Relaxed structures: In0.5Al0.1875Ga0.3125P/Al0.8125Ga0.1875P0.75Sb0.25 on GaAs(001)

Each layer is strained to the substrate's lattice, and an alloy is one quasirandom cell.

A superlattice of the two layers (Al23Ga11In14P41Sb7), relaxed in r2SCAN:
96
Lattice="7.9917 0 0 0 7.9917 0 0 0 33.8076" pbc="T T T"
In 7.976 3.998 0.591
Ga 4.006 3.875 0.684
In 7.969 7.985 0.721
In 4.016 0.09 0.853
P 2.081 3.952 2.024
P 5.904 4.05 2.096
P 1.958 0.02 2.246
P 6.03 7.911 2.325
In 2.038 5.92 3.611
Al 5.96 5.923 3.577
In 2.003 2.056 3.679
In 5.992 2.052 3.659
P 7.878 5.854 4.957
P 4.116 5.973 5.064
P 4.004 1.998 5.2
P 7.988 2.105 5.158
Ga 4.028 4.023 6.432
Ga 7.951 4.039 6.448
Ga 4.035 7.949 6.432
In 7.955 7.924 6.437
P 2 4.11 7.677
P 5.983 4.008 7.788
P 2.112 7.877 7.788
P 5.879 7.989 7.899
In 2.031 2.039 9.131
Ga 5.951 2.046 9.137
Al 2.037 5.951 9.13
Al 5.958 5.959 9.138
P 0 5.975 10.346
P 7.876 2.012 10.468
P 4 5.859 10.472
P 4.105 2.123 10.593
In 4.033 7.949 11.89
In 7.939 7.95 11.903
Ga 4.039 4.038 11.98
In 7.949 4.036 11.963
P 2.098 4.009 13.316
P 1.997 7.987 13.325
P 5.893 4.12 13.462
P 5.978 7.862 13.466
In 2.045 1.989 14.818
In 5.95 1.978 14.831
In 2.021 6.012 14.853
Al 5.967 6.014 14.899
P 0.007 1.956 16.281
P 7.903 6.04 16.277
P 4.077 6.05 16.335
P 3.991 1.966 16.407
Al 7.971 3.983 17.446
Ga 4.014 4.027 17.576
Al 0.001 0.029 17.664
Ga 3.996 7.987 17.762
P 6.036 0.045 19.028
P 1.956 0.025 19.069
Sb 1.952 3.986 19.094
Sb 6.038 3.967 19.134
Al 1.828 6.154 20.503
Al 6.15 6.193 20.455
Al 6.002 1.807 20.592
Al 1.989 1.851 20.603
P 4.016 1.891 21.913
P 7.973 1.926 21.927
Sb 4.012 6.035 21.895
P 7.958 6.075 21.95
Al 7.86 3.988 23.166
Al 7.981 0.017 23.347
Al 4.153 3.827 23.264
Ga 3.997 0.091 23.437
P 1.977 0.029 24.68
P 6.008 0.022 24.685
Sb 1.987 3.989 24.683
P 6.029 3.973 24.691
Al 6.009 1.964 26.021
Al 5.992 6.033 25.997
Al 1.986 1.845 26.14
Al 2 6.168 26.113
P 4.024 1.934 27.363
P 7.962 1.91 27.361
P 4.022 6.075 27.364
P 7.965 6.091 27.37
Al 0.008 3.982 28.477
Ga 3.996 4.005 28.553
Ga 4.037 0.011 28.81
Al 7.964 0.035 28.817
P 2 0.056 30.127
Sb 1.974 3.97 30.124
Sb 6.025 3.975 30.115
P 6.002 0.049 30.178
Al 6.119 6.138 31.531
Al 1.872 6.156 31.51
Al 2.023 1.867 31.677
Al 5.975 1.882 31.671
P 7.984 1.936 32.928
P 0.004 6.057 32.912
P 4.011 2.008 33.03
Sb 3.99 5.958 32.986
